Relaxed point defects in FeCo3Ga4 (Im-3m)

Each is one defect in a periodic cell, named by the atoms that it adds and removes. Nearby atoms may have rearranged, and its site needn't be the most stable one. Unless it was free, the lattice is the bulk crystal's, which may come from another functional.

One Fe vacancy (Co24Fe7Ga32, net moment 5.4 μB), relaxed in r2SCAN:
63
Lattice="5.7585 5.7585 -5.7585 5.7585 5.7585 5.7585 5.7585 -5.7585 5.7585" pbc="T T T"
Ga 4.369 4.369 -4.369
Fe 2.879 2.879 -2.879
Co 5.758 2.91 -2.91
Co 5.758 5.758 -2.844
Ga 1.389 1.389 -1.389
Ga 4.321 1.448 -1.448
Ga 7.196 1.448 -1.448
Ga 4.31 4.31 -1.438
Ga 7.207 4.31 -1.438
Ga 7.207 7.207 -1.438
Co 2.915 0 0
Fe 5.758 0 0
Co 8.602 0 0
Co 2.848 2.848 0
Co 8.669 2.848 0
Co 5.758 2.879 0
Fe 5.758 5.758 0
Co 8.638 5.758 0
Co 8.669 8.669 0
Ga 1.389 -1.389 1.389
Ga 4.321 -1.448 1.448
Ga 7.196 -1.448 1.448
Ga 1.389 1.389 1.389
Ga 4.321 1.448 1.448
Ga 7.196 1.448 1.448
Ga 10.128 1.389 1.389
Ga 4.31 4.31 1.438
Ga 7.207 4.31 1.438
Ga 10.069 4.321 1.448
Ga 7.207 7.207 1.438
Ga 10.069 7.196 1.448
Co 2.848 0 2.848
Co 8.669 0 2.848
Co 11.517 2.848 2.848
Co 5.758 5.758 2.844
Fe 2.879 -2.879 2.879
Co 5.758 -2.91 2.91
Co 5.758 0 2.879
Fe 2.879 2.879 2.879
Co 5.758 2.91 2.91
Fe 8.638 2.879 2.879
Co 8.607 5.758 2.91
Co 11.517 5.758 2.879
Ga 4.31 -1.438 4.31
Ga 7.207 -1.438 4.31
Ga 4.31 1.438 4.31
Ga 7.207 1.438 4.31
Ga 10.069 1.448 4.321
Ga 10.079 4.31 4.31
Ga 12.955 4.31 4.31
Ga 4.369 -4.369 4.369
Ga 4.369 4.369 4.369
Ga 7.148 4.369 4.369
Co 5.758 -2.844 5.758
Fe 5.758 0 5.758
Co 8.638 0 5.758
Co 5.758 2.844 5.758
Co 8.607 2.91 5.758
Co 11.517 2.879 5.758
Ga 7.207 -1.438 7.207
Ga 7.207 1.438 7.207
Ga 10.069 1.448 7.196
Co 8.669 0 8.669
